Relaxed crystal structures

Ca2Pd5As2 (P4/mmm), relaxed in r2SCAN:
{"group": "P4/mmm", "cell": {"a": 4.294, "c": 8.804}, "sites": [["Ca", "1a", 0, 0, 0], ["Ca", "1b", 0, 0, 0.5], ["Pd", "1c", 0.5, 0.5, 0], ["Pd", "4i", 0, 0.5, 0.2249], ["As", "2h", 0.5, 0.5, 0.3583]]}

NaPd6As4 (P-6m2), relaxed in r2SCAN:
{"group": "P-6m2", "cell": {"a": 7.416, "c": 3.84}, "sites": [["Na", "1a", 0, 0, 0], ["Pd", "3j", 0.5378, 0.4622, 0], ["Pd", "3k", 0.1986, 0.8014, 0.5], ["As", "1c", "1/3", "2/3", 0], ["As", "3k", 0.8176, 0.1824, 0.5]]}

LaPd6Cu6 (Immm), relaxed in r2SCAN:
{"group": "Immm", "cell": {"a": 4.982, "b": 8.616, "c": 8.833}, "sites": [["La", "2a", 0, 0, 0], ["Pd", "4g", 0, 0.3446, 0], ["Pd", "4h", 0, 0.3034, 0.5], ["Pd", "4i", 0, 0, 0.3479], ["Cu", "4j", 0.5, 0, 0.239], ["Cu", "8k", 0.25, 0.25, 0.25]]}

TmPd6Bi (P4/mmm), relaxed in r2SCAN:
{"group": "P4/mmm", "cell": {"a": 4.074, "c": 8.167}, "sites": [["Tm", "1a", 0, 0, 0], ["Pd", "1c", 0.5, 0.5, 0], ["Pd", "1d", 0.5, 0.5, 0.5], ["Pd", "4i", 0, 0.5, 0.247], ["Bi", "1b", 0, 0, 0.5]]}

TmPd6Bi (Fm-3m), relaxed in r2SCAN:
{"group": "Fm-3m", "cell": {"a": 8.147}, "sites": [["Tm", "4a", 0, 0, 0], ["Bi", "4b", 0.5, 0.5, 0.5], ["Pd", "24d", 0, 0.25, 0.25]]}

TmPd6Bi (P4/mmm), no spin, relaxed in r2SCAN:
{"group": "P4/mmm", "cell": {"a": 5.744, "c": 4.103}, "sites": [["Tm", "1a", 0, 0, 0], ["Bi", "1c", 0.5, 0.5, 0], ["Pd", "2f", 0, 0.5, 0], ["Pd", "4k", 0.2454, 0.2454, 0.5]]}
